Relaxed point defects in InAlSSe (C2/c)

Each is one defect in a periodic cell, named by the atoms that it adds and removes. Nearby atoms may have rearranged, and its site needn't be the most stable one. Unless it was free, the lattice is the bulk crystal's, which may come from another functional.

One interstitial Al atom (Al17In16S16Se16, charge +3), loosely relaxed in r2SCAN:
65
Lattice="0 -10.5284 0 -10.6158 0 0.1392 2.1734 0 -15.7272" pbc="T T T"
Se 1.716 -7.088 -14.598
Se -1.021 -4.486 -14.472
Se -3.814 -2.038 -14.547
Se -6.27 -9.722 -14.438
In 1.125 -2.098 -14.221
In -3.935 -7.55 -14.14
In -5.621 -3.785 -13.79
In -1.02 -9.886 -13.592
Al -7.429 -5.626 -13.246
Al 0.167 -5.939 -13.049
Al -2.376 -3.247 -12.96
Al -4.996 -0.564 -12.974
Al -7.724 -8.642 -12.926
S -6.341 -1.99 -11.861
S 1.604 -9.927 -11.815
S -3.605 -9.831 -11.775
S -1.016 -7.331 -11.815
S -6.409 -7.096 -11.79
S -8.914 -4.663 -11.754
S -3.802 -4.59 -11.831
S -1.043 -1.979 -11.687
Al 0.38 -8.551 -10.512
Al -5.001 -3.202 -10.476
Al -2.385 -0.654 -10.438
Al -7.694 -5.94 -10.249
In -3.158 -7.518 -9.443
In -1.575 -4.213 -9.371
In -6.679 -9.646 -9.171
In -8.624 -2.187 -9.224
Se -1.083 -9.744 -9.041
Se -6.425 -4.412 -8.987
Se -3.649 -2.001 -8.93
Se -8.848 -7.379 -8.81
Se 0.402 -3.221 -6.763
Se -4.91 -8.494 -6.674
Se -2.014 -6.094 -6.581
Se -7.331 -0.816 -6.512
In 0.092 -8.353 -5.957
In -1.815 -1.002 -5.928
In -7.126 -6.218 -5.844
In -5.141 -3.053 -5.841
Al -3.513 -7.288 -5.152
Al -0.729 -4.643 -5.18
Al -6.055 -9.875 -5.095
Al -8.83 -2.028 -5.078
S -7.361 -8.514 -3.855
S -2.147 -8.542 -3.857
S -4.745 -5.91 -3.851
S -2.026 -3.287 -3.926
S -9.999 -5.94 -3.798
S -7.442 -3.249 -3.781
S -4.761 -0.681 -3.834
S -10.066 -0.647 -3.794
Al -3.431 -9.898 -2.584
Al -0.664 -2.035 -2.617
Al -5.994 -7.274 -2.54
Al -8.72 -4.612 -2.502
In -9.616 -8.292 -1.88
In -2.42 -6.271 -1.884
In -4.265 -3.089 -1.922
In -7.697 -0.941 -1.829
Se -2.132 -0.814 -1.189
Se -7.431 -6.039 -1.076
Se -4.593 -8.486 -1.034
Se -9.895 -3.233 -0.932

One interstitial In atom (Al16In17S16Se16, charge +3), loosely relaxed in r2SCAN:
65
Lattice="0 -10.5284 0 -10.6158 0 0.1392 2.1734 0 -15.7272" pbc="T T T"
In -7.161 -5.354 -15.117
Se 1.66 -7.125 -14.634
Se -0.946 -4.385 -14.473
Se -3.799 -2.011 -14.475
Se -6.216 -9.668 -14.428
In 1.194 -2.114 -13.797
In -0.992 -9.771 -13.656
In -4.008 -7.525 -13.736
In -5.58 -3.785 -13.455
Al 0.312 -5.794 -13.031
Al -2.326 -3.202 -12.958
Al -4.973 -0.518 -12.96
Al -7.622 -8.484 -12.922
S 1.617 -9.813 -11.888
S -0.98 -7.239 -11.916
S -3.753 -4.554 -11.77
S -3.588 -9.814 -11.714
S -8.941 -4.516 -11.67
S -6.258 -1.961 -11.735
S -0.996 -1.949 -11.662
S -6.309 -7.196 -11.631
Al 0.38 -8.447 -10.575
Al -7.642 -5.845 -10.41
Al -2.317 -0.615 -10.402
Al -4.911 -3.19 -10.324
In -6.769 -9.429 -9.496
In -3.226 -7.481 -9.516
In -1.29 -4.256 -9.417
In -8.603 -2.239 -9.383
Se -1.035 -9.652 -9.066
Se -8.871 -7.24 -8.898
Se -6.398 -4.412 -8.947
Se -3.48 -2.014 -8.864
Se 0.314 -3.231 -6.778
Se -4.919 -8.545 -6.703
Se -2.089 -6.128 -6.6
Se -7.405 -0.822 -6.608
In 0.059 -8.316 -6.282
In -7.141 -6.33 -5.962
In -5.206 -3.069 -6.036
In -1.81 -0.993 -5.96
Al -6.105 -9.942 -5.185
Al -3.558 -7.352 -5.159
Al -0.789 -4.684 -5.209
Al -8.848 -2.037 -5.155
S -2.136 -3.361 -3.968
S -7.465 -8.697 -3.857
S -10.022 -5.99 -3.876
S -7.417 -3.275 -3.942
S 0.513 -0.76 -3.897
S -4.8 -0.735 -3.901
S -2.193 -8.594 -3.832
S -4.864 -6.05 -3.84
Al -8.693 -4.626 -2.714
Al -0.808 -2.119 -2.662
Al -3.488 -9.977 -2.597
Al -6.093 -7.478 -2.573
In -10.1 -8.614 -2.209
In -4.339 -3.153 -1.896
In -7.344 -0.85 -1.942
In -2.695 -6.369 -1.789
Se -7.354 -5.903 -1.175
Se -2.194 -0.886 -1.191
Se -9.873 -3.308 -1.059
Se -4.73 -8.648 -1.028

One interstitial In atom (Al16In17S16Se16, charge +1), relaxed in r2SCAN:
65
Lattice="0 -10.5284 0 -10.6158 0 0.1392 2.1734 0 -15.7272" pbc="T T T"
Se 1.435 -7.335 -14.76
Se -1.025 -4.466 -14.618
Se -3.857 -2.034 -14.646
Se -6.342 -9.74 -14.502
In 1.181 -2.256 -14.152
In -0.75 -9.577 -14.009
In -6.012 -4.231 -13.99
In -4.134 -7.535 -13.943
Al 0.268 -5.921 -13.242
Al -7.801 -8.511 -13.076
Al -2.454 -3.254 -13.147
Al -5.039 -0.63 -13.103
S 1.63 -4.588 -12.043
S -1.083 -1.898 -11.962
S 1.551 -9.861 -11.918
S -3.686 -9.85 -11.883
S -1.036 -7.197 -11.92
S -3.726 -4.63 -11.881
S -6.33 -2.011 -11.877
S -6.431 -7.243 -11.79
Al 0.302 -8.488 -10.634
Al -4.943 -3.239 -10.563
Al -2.411 -0.667 -10.602
Al -7.691 -5.836 -10.545
In 0.184 -3.35 -9.935
In -2.023 -5.462 -9.781
In -6.66 -9.192 -9.657
In -7.965 -1.521 -9.558
In -3.711 -8.034 -9.451
Se -1.207 -9.675 -9.177
Se -6.478 -4.356 -9.117
Se -3.547 -2.061 -9.062
Se -8.852 -7.29 -9.004
Se -4.907 -8.512 -6.583
Se 0.432 -3.324 -6.648
Se -2.033 -6.127 -6.52
Se -7.348 -0.885 -6.462
In -1.704 -1.155 -6.021
In 0.073 -8.354 -5.853
In -7.113 -6.251 -5.862
In -5.136 -3.011 -5.872
Al -6.1 -9.93 -5.069
Al -3.511 -7.307 -5.08
Al -0.78 -4.679 -5.11
Al -8.806 -2.102 -5.015
S -7.41 -8.546 -3.872
S 0.533 -6.003 -3.862
S -2.106 -3.304 -3.914
S 0.535 -0.699 -3.922
S -2.145 -8.574 -3.806
S -4.803 -5.936 -3.838
S -4.781 -0.723 -3.83
S -7.431 -3.337 -3.723
Al -3.458 -9.934 -2.583
Al -6.039 -7.325 -2.555
Al -0.728 -2.056 -2.634
Al -8.753 -4.683 -2.49
In -2.48 -6.299 -1.774
In -4.356 -3.055 -1.776
In -9.627 -8.339 -1.669
In -7.77 -1.028 -1.704
Se -2.166 -0.833 -1.172
Se -7.476 -6.12 -1.077
Se -4.659 -8.551 -1.048
Se -9.96 -3.273 -0.975

One interstitial In atom (Al16In17S16Se16, charge +2, atomic moments summing to 0.7 μB), relaxed in r2SCAN:
65
Lattice="0 -10.5284 0 -10.6158 0 0.1392 2.1734 0 -15.7272" pbc="T T T"
Se 1.479 -7.28 -14.674
Se -1.012 -4.441 -14.574
Se -3.857 -1.965 -14.54
Se -6.348 -9.728 -14.412
In 1.202 -2.27 -14.22
In -0.685 -9.501 -14.07
In -5.978 -4.198 -14.031
In -4.151 -7.571 -13.937
Al 0.256 -5.899 -13.176
Al -2.442 -3.231 -13.103
Al -7.784 -8.477 -12.984
Al -5.071 -0.604 -12.979
S 1.631 -4.578 -11.954
S -1.079 -7.168 -11.873
S -1.07 -1.868 -11.903
S 1.533 -9.823 -11.846
S -3.713 -4.635 -11.844
S -6.354 -2.026 -11.783
S -3.766 -9.839 -11.669
S -6.409 -7.283 -11.615
Al 0.254 -8.453 -10.588
Al -7.711 -5.854 -10.453
Al -4.932 -3.252 -10.523
Al -2.412 -0.68 -10.511
In 0.142 -3.355 -9.987
In -2.031 -5.334 -9.772
In -6.986 -9.341 -9.655
In -3.493 -7.977 -9.371
In -7.956 -1.807 -9.431
Se -1.171 -9.707 -9.097
Se -6.462 -4.359 -9.041
Se -3.478 -2.171 -9
Se -8.947 -7.24 -8.923
Se -4.929 -8.48 -6.746
Se 0.403 -3.301 -6.718
Se -2.012 -6.123 -6.607
Se -7.344 -0.923 -6.545
In -1.768 -1.115 -6.007
In 0.117 -8.377 -5.903
In -7.182 -6.19 -5.862
In -5.105 -3.072 -5.891
Al -6.074 -9.933 -5.189
Al -3.521 -7.307 -5.191
Al -0.774 -4.677 -5.17
Al -8.816 -2.106 -5.075
S -7.379 -8.567 -3.96
S 0.548 -0.707 -3.958
S -2.162 -8.57 -3.905
S -4.781 -5.948 -3.904
S -2.092 -3.326 -3.935
S -4.758 -0.713 -3.934
S -10.062 -6.001 -3.792
S -7.437 -3.329 -3.775
Al -3.455 -9.929 -2.652
Al -0.716 -2.062 -2.664
Al -6.021 -7.339 -2.621
Al -8.743 -4.686 -2.534
In -2.466 -6.32 -1.84
In -4.36 -3.029 -1.835
In -7.756 -1.017 -1.762
In -9.602 -8.33 -1.738
Se -2.171 -0.83 -1.225
Se -4.654 -8.563 -1.104
Se -7.462 -6.137 -1.136
Se -9.938 -3.276 -1.008

S in place of one Al atom (Al15In16S17Se16, charge +1), loosely relaxed in r2SCAN:
64
Lattice="0 -10.5284 0 -10.6158 0 0.1392 2.1734 0 -15.7272" pbc="T T T"
Se 1.384 -7.426 -14.601
Se -6.287 -9.71 -14.463
Se -3.756 -1.994 -14.538
Se -1.115 -4.534 -14.434
In 0.945 -2.313 -14.231
In -4.149 -7.443 -14.084
In -0.766 -9.54 -13.933
In -5.857 -4.23 -13.928
Al 0.302 -5.912 -13.104
Al -7.761 -8.572 -13.002
Al -2.507 -3.258 -12.954
Al -4.985 -0.598 -13.042
S -8.624 -4.615 -12.136
S -6.305 -1.971 -11.854
S -3.758 -9.732 -11.766
S -1.157 -1.979 -11.69
S -6.442 -7.313 -11.585
S -3.711 -4.611 -11.571
S -8.966 -9.802 -11.517
S -0.878 -6.964 -11.511
S -8.043 -6.169 -10.816
Al -2.409 -0.497 -10.545
Al -5.009 -3.171 -10.446
Al 0.451 -8.342 -10.336
In -8.88 -2.407 -10.08
In -7.086 -9.394 -9.657
In -1.436 -4.344 -9.615
In -3.253 -7.548 -9.41
Se -1.144 -9.651 -9.087
Se -3.569 -1.87 -8.923
Se -6.569 -3.755 -8.741
Se -8.707 -7.776 -8.366
In -6.111 -1.192 -8.321
Se -4.767 -8.627 -6.557
Se 0.522 -3.333 -6.643
Se -1.881 -6.241 -6.517
In 0.131 -8.68 -6.172
Se -7.557 -0.549 -6.215
In -7.007 -6.126 -5.785
In -1.663 -1.105 -5.795
Al -3.368 -7.41 -5.056
Al -0.654 -4.739 -5.114
Al -5.945 -9.874 -4.909
Al -8.751 -2.208 -4.921
S -1.977 -3.374 -3.862
S -4.616 -5.995 -3.794
S -2.067 -8.629 -3.666
S -7.268 -8.516 -3.712
S -9.943 -6.024 -3.692
S -7.336 -3.388 -3.659
S -4.691 -0.745 -3.71
S -9.986 -0.799 -3.636
Al -0.65 -2.15 -2.499
Al -3.409 -9.953 -2.442
Al -5.88 -7.291 -2.443
Al -8.684 -4.689 -2.41
In -4.436 -3.236 -2.08
In -9.643 -8.403 -1.865
In -2.287 -6.283 -1.788
In -7.626 -1.088 -1.65
Se -2.08 -0.877 -1.07
Se -7.308 -6.046 -1.013
Se -4.551 -8.531 -0.875
Se -9.905 -3.362 -0.816

S in place of one In atom (Al16In15S17Se16, charge +3), loosely relaxed in r2SCAN:
64
Lattice="0 -10.5284 0 -10.6158 0 0.1392 2.1734 0 -15.7272" pbc="T T T"
Se 1.407 -7.22 -14.8
Se -1.01 -4.422 -14.576
Se -3.995 -2.317 -14.586
Se -6.348 -9.833 -14.52
In -0.434 -9.581 -14.409
In 1.174 -2.286 -13.934
In -3.738 -7.901 -13.845
In -5.447 -4.344 -13.519
Al -7.602 -8.259 -13.296
Al 0.213 -5.895 -13.158
Al -5.188 -0.79 -13.057
Al -2.336 -3.237 -13.029
S -6.321 -6.612 -12.327
S -1.143 -7.278 -12.015
S -6.417 -2.392 -11.971
S -3.972 -9.961 -11.779
S 1.337 -4.539 -11.765
S -1.1 -1.903 -11.755
S -8.721 -9.617 -11.683
S -3.601 -4.642 -11.726
Al 0.111 -8.502 -10.719
Al -7.64 -5.685 -10.7
Al -2.499 -0.608 -10.563
Al -4.96 -3.292 -10.416
S -7.601 -9.278 -9.946
In -1.377 -4.01 -9.505
In -3.481 -7.582 -9.31
Se -1.132 -9.731 -9.165
Se -8.665 -7.445 -9.245
In -8.513 -2.146 -9.069
Se -6.388 -4.576 -9.03
Se -3.659 -1.974 -8.963
Se 0.473 -3.275 -6.659
Se -4.946 -8.425 -6.601
Se -2.015 -6.089 -6.515
Se -7.347 -0.806 -6.415
In -5.204 -3.006 -5.866
In -1.729 -1.009 -5.865
In 0.129 -8.276 -5.81
In -7.078 -6.274 -5.73
Al -3.511 -7.282 -5.076
Al -0.726 -4.654 -5.103
Al -6.053 -9.853 -5.036
Al -8.776 -2.06 -4.974
S -2.006 -3.268 -3.859
S -4.693 -0.686 -3.877
S -2.099 -8.526 -3.812
S -7.312 -8.511 -3.693
S -4.762 -5.916 -3.748
S -7.423 -3.333 -3.679
S -10.026 -0.684 -3.688
S -10.061 -5.944 -3.621
Al -3.389 -9.916 -2.591
Al -0.632 -2.064 -2.513
Al -5.948 -7.264 -2.37
Al -8.723 -4.632 -2.355
In -2.275 -6.145 -1.858
In -4.372 -3.101 -1.936
In -9.608 -8.394 -1.75
In -7.655 -1.023 -1.735
Se -2.149 -0.825 -1.147
Se -4.542 -8.59 -0.958
Se -7.452 -6.054 -0.876
Se -9.864 -3.221 -0.801

S in place of one In atom (Al16In15S17Se16, charge +1), relaxed in r2SCAN:
64
Lattice="0 -10.5284 0 -10.6158 0 0.1392 2.1734 0 -15.7272" pbc="T T T"
S -5.347 -8.169 -15.039
Se 1.482 -7.232 -14.565
Se -1.009 -4.545 -14.567
Se -3.681 -1.757 -14.618
Se -6.507 -9.874 -14.175
In -1.345 -9.813 -13.856
In 1.239 -2.373 -13.947
In -5.107 -6.42 -13.334
Al -2.45 -3.225 -13.245
Al 0.189 -5.953 -13.038
Al -4.927 -0.727 -12.888
Al -8.048 -8.531 -12.836
S -3.848 -4.717 -12.059
S -1.129 -7.247 -11.755
S 1.48 -4.59 -11.764
S -1.152 -2.116 -11.771
S -6.391 -2.031 -11.839
S 1.48 -9.958 -11.696
S -3.695 -9.859 -11.675
S -6.553 -7.347 -11.533
Al -5.112 -3.351 -10.596
Al 0.21 -8.539 -10.487
Al -2.422 -0.756 -10.479
Al -7.858 -5.871 -10.333
In -1.177 -4.418 -9.622
In -8.549 -2.273 -9.578
In -6.858 -9.683 -9.357
In -3.271 -7.653 -9.43
Se -3.572 -2.323 -9.103
Se -1.182 -9.825 -9.021
Se -6.46 -4.5 -9.023
Se -8.951 -7.36 -8.84
Se 0.466 -3.1 -6.752
Se -4.86 -8.352 -6.634
Se -1.876 -6.017 -6.598
Se -7.314 -0.599 -6.486
In -1.788 -1 -5.973
In 0.249 -8.197 -5.946
In -5.098 -2.777 -5.905
In -6.948 -6.087 -5.841
Al -3.384 -7.184 -5.16
Al -0.653 -4.524 -5.18
Al -8.787 -1.86 -5.096
Al -6.023 -9.714 -5.046
S 0.54 -0.525 -3.957
S -2.018 -8.472 -3.912
S -4.598 -5.773 -3.881
S -1.986 -3.21 -3.924
S -7.267 -8.318 -3.774
S -9.846 -5.766 -3.808
S -7.365 -3.024 -3.783
S -4.716 -0.533 -3.817
Al -3.32 -9.773 -2.602
Al -0.651 -1.927 -2.626
Al -5.829 -7.092 -2.522
Al -8.611 -4.401 -2.506
In -2.271 -6.26 -1.781
In -4.265 -2.908 -1.837
In -9.516 -7.942 -1.729
In -7.791 -0.854 -1.738
Se -2.086 -0.7 -1.174
Se -4.408 -8.316 -1.059
Se -7.115 -5.641 -1.102
Se -9.842 -3.076 -0.962

Se in place of one Al atom (Al15In16S16Se17, charge +1), loosely relaxed in r2SCAN:
64
Lattice="0 -10.5284 0 -10.6158 0 0.1392 2.1734 0 -15.7272" pbc="T T T"
Se -6.341 -10.261 -15.223
Se 1.321 -7.457 -14.864
Se -3.86 -2.393 -14.833
Se -0.855 -4.436 -14.552
In -0.992 -9.616 -13.936
In 1.132 -2.131 -13.873
In -6.08 -4.474 -13.786
Al -5.055 -0.837 -13.482
In -4.369 -7.305 -13.303
Al 0.383 -5.972 -13.194
Al -2.423 -3.327 -13.164
Se -8.051 -8.31 -12.75
S -3.757 -9.967 -12.294
S -1.067 -7.167 -11.969
S -6.359 -2.016 -12.039
S -8.724 -4.792 -11.852
S -1.176 -1.945 -11.873
S 1.412 -9.889 -11.809
S -3.674 -4.582 -11.745
S -5.86 -7.459 -10.89
Al -2.548 -0.533 -10.724
Al 0.17 -8.399 -10.559
Al -5.029 -3.15 -10.604
Al -7.541 -6.055 -10.368
In -8.648 -2.404 -9.794
In -1.455 -4.069 -9.731
In -6.915 -9.669 -9.497
In -3.407 -7.036 -9.351
Se -1.419 -9.577 -9.239
Se -6.482 -4.279 -9.068
Se -3.678 -1.89 -9.103
Se -8.954 -7.319 -8.889
Se -4.765 -8.406 -6.624
Se -1.858 -6.029 -6.506
Se 0.618 -3.047 -6.535
Se -7.289 -0.744 -6.365
In -5.217 -2.92 -6.279
In 0.208 -8.205 -6.075
In -1.754 -0.934 -6.031
In -6.81 -6.241 -5.847
Al -3.342 -7.243 -5.069
Al -0.6 -4.531 -5.134
Al -5.927 -9.825 -5.048
Al -8.674 -1.879 -4.811
S -2.015 -3.216 -3.977
S -7.262 -8.467 -3.855
S -9.812 -5.863 -3.866
S -4.583 -0.659 -3.896
S -2.009 -8.525 -3.772
S -4.62 -5.899 -3.767
S -9.897 -0.623 -3.341
S -7.348 -2.958 -3.229
Al -3.352 -9.891 -2.562
Al -5.919 -7.27 -2.51
Al -0.789 -2.059 -2.539
Al -8.635 -4.676 -2.414
In -4.263 -3.126 -1.817
In -9.607 -8.147 -1.691
In -2.425 -6.486 -1.607
In -8.369 -1.491 -1.317
Se -2.149 -0.813 -1.083
Se -4.554 -8.519 -1.006
Se -7.334 -6.053 -1.025
Se -10.116 -3.486 -0.877

Se in place of one In atom (Al16In15S16Se17, charge +3), relaxed in r2SCAN:
64
Lattice="0 -10.5284 0 -10.6158 0 0.1392 2.1734 0 -15.7272" pbc="T T T"
Se -5.818 -6.255 -14.815
Se -3.649 -2.203 -14.643
Se -6.534 -10.049 -14.504
Se 0.994 -7.768 -14.521
Se -0.872 -4.543 -14.483
In 1.405 -2.267 -14.109
In -5.311 -4.051 -13.639
Al -4.859 -0.616 -13.274
In -0.813 -9.086 -13.068
Al -7.826 -8.774 -12.973
Al 0.355 -5.909 -13.004
Al -2.189 -3.301 -12.976
S -3.179 -9.861 -12.217
S -6.114 -2.142 -12.036
S -6.382 -7.44 -11.904
S -8.743 -4.682 -11.805
S -3.585 -4.661 -11.781
S 1.317 -9.948 -11.748
S -0.887 -2.086 -11.633
S -0.931 -7.068 -11.49
Al -2.231 -0.651 -10.556
Al -7.49 -6.051 -10.538
Al -4.857 -3.276 -10.491
Al 0.421 -8.467 -10.251
In -3.448 -7.597 -9.522
In -8.547 -2.59 -9.55
In -1.472 -4.077 -9.305
In -6.585 -9.567 -9.171
Se -6.22 -4.604 -9.092
Se -3.678 -1.807 -9.068
Se -1.174 -9.692 -8.992
Se -8.617 -7.335 -8.799
Se 0.359 -3.217 -6.767
Se -4.952 -8.503 -6.597
Se -2.048 -6.101 -6.59
Se -7.352 -0.737 -6.527
In 0.086 -8.278 -6.09
In -5.187 -2.961 -5.858
In -1.911 -1.002 -5.918
In -7.138 -6.231 -5.787
Al -0.755 -4.645 -5.18
Al -3.512 -7.288 -5.125
Al -8.86 -1.971 -5.146
Al -6.122 -9.867 -5.013
S 0.499 -0.63 -3.953
S -2.158 -8.593 -3.853
S -2.047 -3.279 -3.929
S -7.494 -3.238 -3.875
S -10.034 -5.966 -3.79
S -4.764 -5.954 -3.802
S -4.795 -0.675 -3.779
S -7.409 -8.53 -3.706
Al -8.804 -4.549 -2.582
Al -0.706 -2.018 -2.614
Al -3.462 -9.893 -2.516
Al -5.937 -7.374 -2.463
In -10.131 -8.622 -2.029
In -4.19 -3.088 -1.851
In -7.656 -1.005 -1.786
In -2.483 -6.29 -1.749
Se -7.04 -5.546 -1.199
Se -2.099 -0.761 -1.135
Se -9.921 -3.227 -0.971
Se -4.57 -8.503 -0.907

Se in place of one In atom (Al16In15S16Se17, charge +1), loosely relaxed in r2SCAN:
64
Lattice="0 -10.5284 0 -10.6158 0 0.1392 2.1734 0 -15.7272" pbc="T T T"
Se -5.717 -6.237 -14.863
Se 1.342 -7.472 -14.588
Se -0.906 -4.465 -14.474
Se -3.72 -2.138 -14.509
Se -6.541 -10.066 -14.441
In 1.276 -2.08 -13.88
In -0.771 -9.528 -13.769
In -5.282 -4.087 -13.595
Al 0.305 -5.961 -13.054
Al -7.764 -8.631 -12.99
Al -5.043 -0.67 -13.046
Al -2.211 -3.263 -12.93
S -6.232 -2.33 -11.936
S -3.707 -9.967 -11.768
S -6.375 -7.266 -11.828
S -1.016 -7.287 -11.788
S -3.572 -4.675 -11.737
S -8.973 -4.626 -11.689
S -8.963 -9.925 -11.553
S -0.964 -2.018 -11.577
Al 0.335 -8.539 -10.486
Al -7.652 -5.977 -10.497
Al -4.877 -3.371 -10.381
Al -2.391 -0.68 -10.448
In -3.43 -7.644 -9.936
In -6.675 -9.4 -9.57
In -8.591 -2.458 -9.579
In -1.289 -4.272 -9.423
Se -1.183 -9.693 -9.039
Se -6.347 -4.608 -9.013
Se -8.832 -7.323 -8.882
Se -3.576 -2.078 -8.9
Se 0.406 -3.221 -6.697
Se -4.89 -8.481 -6.583
Se -1.999 -6.067 -6.55
Se -7.338 -0.717 -6.515
In 0.104 -8.26 -6.27
In -5.234 -2.935 -5.983
In -1.808 -1.019 -5.919
In -7.051 -6.317 -5.849
Al -3.462 -7.287 -5.11
Al -0.712 -4.651 -5.114
Al -8.797 -1.96 -5.106
Al -6.074 -9.846 -5.027
S -2.009 -3.27 -3.882
S -2.104 -8.573 -3.82
S -4.723 -5.934 -3.806
S -7.443 -3.224 -3.828
S -4.745 -0.672 -3.806
S -10.059 -0.626 -3.773
S -7.377 -8.536 -3.705
S -9.996 -5.958 -3.71
Al -0.645 -2.021 -2.586
Al -3.429 -9.887 -2.541
Al -5.906 -7.356 -2.503
Al -8.765 -4.518 -2.544
In -10.171 -8.61 -1.953
In -4.186 -3.033 -1.837
In -7.64 -0.977 -1.726
In -2.481 -6.29 -1.628
Se -6.95 -5.506 -1.211
Se -2.056 -0.74 -1.157
Se -4.588 -8.523 -0.944
Se -9.872 -3.208 -0.917

Se in place of one In atom (Al16In15S16Se17, charge +2, atomic moments summing to 0.6 μB), loosely relaxed in r2SCAN:
64
Lattice="0 -10.5284 0 -10.6158 0 0.1392 2.1734 0 -15.7272" pbc="T T T"
Se -5.786 -6.242 -14.887
Se 1.297 -7.556 -14.572
Se -0.909 -4.512 -14.492
Se -3.733 -2.182 -14.541
Se -6.576 -10.127 -14.432
In 1.375 -2.215 -13.976
In -5.289 -4.113 -13.594
In -0.614 -9.298 -13.535
Al -5.016 -0.697 -13.067
Al -7.749 -8.693 -12.969
Al 0.309 -5.943 -13.047
Al -2.212 -3.285 -12.96
S -3.607 -9.945 -11.895
S -6.214 -2.335 -11.934
S -6.38 -7.338 -11.807
S -1.02 -7.288 -11.768
S 1.521 -9.941 -11.732
S -8.938 -4.657 -11.7
S -3.562 -4.702 -11.749
S -0.95 -2.004 -11.65
Al -7.628 -6.003 -10.494
Al -2.379 -0.687 -10.506
Al 0.314 -8.538 -10.41
Al -4.867 -3.393 -10.397
In -3.518 -7.706 -9.855
In -6.742 -9.432 -9.503
In -8.551 -2.523 -9.472
In -1.308 -4.161 -9.409
Se -1.219 -9.715 -9.035
Se -6.314 -4.645 -9.008
Se -8.811 -7.339 -8.863
Se -3.577 -2.058 -8.944
Se 0.392 -3.193 -6.711
Se -4.908 -8.479 -6.602
Se -2.01 -6.058 -6.568
Se -7.335 -0.709 -6.52
In 0.066 -8.262 -6.194
In -5.188 -2.906 -5.917
In -1.838 -0.998 -5.91
In -7.082 -6.291 -5.824
Al -3.482 -7.274 -5.132
Al -0.727 -4.633 -5.135
Al -8.806 -1.94 -5.113
Al -6.074 -9.84 -5.028
S -2.016 -3.259 -3.883
S 0.537 -0.611 -3.919
S -2.115 -8.553 -3.837
S -4.734 -5.93 -3.807
S -7.446 -3.206 -3.841
S -4.742 -0.646 -3.789
S -7.368 -8.529 -3.693
S -9.995 -5.941 -3.743
Al -8.764 -4.506 -2.561
Al -0.662 -2.001 -2.581
Al -3.42 -9.862 -2.521
Al -5.896 -7.353 -2.478
In -10.096 -8.58 -2.04
In -4.202 -3.005 -1.839
In -2.457 -6.241 -1.738
In -7.632 -0.961 -1.736
Se -6.968 -5.502 -1.205
Se -2.072 -0.733 -1.124
Se -4.548 -8.487 -0.912
Se -9.875 -3.198 -0.936

Al in place of one S atom (Al17In16S15Se16, charge +1), relaxed in r2SCAN:
64
Lattice="0 -10.5284 0 -10.6158 0 0.1392 2.1734 0 -15.7272" pbc="T T T"
Se -1.006 -4.298 -14.654
Se 1.785 -7.04 -14.613
Se -4.155 -2.282 -14.554
Se -6.486 -9.937 -14.385
In -6.024 -4.553 -14.11
In 0.979 -2.029 -13.964
In -0.55 -8.955 -13.915
In -4 -8.027 -13.683
Al 0.598 -5.412 -13.243
Al -2.507 -3.256 -13.105
Al -5.323 -0.927 -12.967
Al -7.682 -8.475 -12.916
S -0.716 -6.699 -11.888
Al -8.026 -4.07 -11.92
S 1.52 -9.695 -11.812
S -3.744 -4.607 -11.773
S -1.128 -2.046 -11.78
S -4.001 -10.154 -11.713
S -6.129 -7.573 -11.561
S -6.6 -2.189 -11.45
Al 0.37 -8.196 -10.591
Al -2.371 -0.616 -10.544
Al -7.141 -5.944 -10.386
Al -4.952 -3.342 -10.312
In -1.713 -4.207 -9.808
In -6.689 -9.787 -9.623
In -3.292 -7.189 -9.374
In 1.274 -4.136 -9.36
Se -1.181 -9.485 -9.284
Se -8.815 -7.015 -8.905
Se -3.487 -2.023 -8.929
Se -5.758 -4.903 -8.723
Se -4.935 -8.436 -6.668
Se 0.404 -3.201 -6.714
Se -2.042 -6.053 -6.587
Se -7.346 -0.799 -6.535
In 0.15 -8.235 -5.973
In -7.105 -6.306 -5.878
In -5.208 -2.998 -5.948
In -1.874 -0.874 -5.94
Al -0.785 -4.605 -5.168
Al -6.096 -9.87 -5.122
Al -3.523 -7.255 -5.15
Al -8.779 -1.993 -5.07
S -2.082 -3.22 -3.952
S -2.117 -8.496 -3.889
S 0.523 -5.92 -3.9
S -4.691 -0.624 -3.923
S 0.538 -0.641 -3.945
S -7.382 -8.533 -3.822
S -4.774 -5.886 -3.847
S -7.45 -3.258 -3.76
Al -3.416 -9.839 -2.623
Al -0.719 -1.987 -2.633
Al -6.009 -7.267 -2.549
Al -8.771 -4.591 -2.515
In -4.345 -2.901 -1.858
In -2.444 -6.234 -1.823
In -9.687 -8.246 -1.671
In -7.79 -0.976 -1.728
Se -2.149 -0.738 -1.191
Se -4.611 -8.478 -1.07
Se -7.501 -6.039 -1.078
Se -9.955 -3.207 -0.964
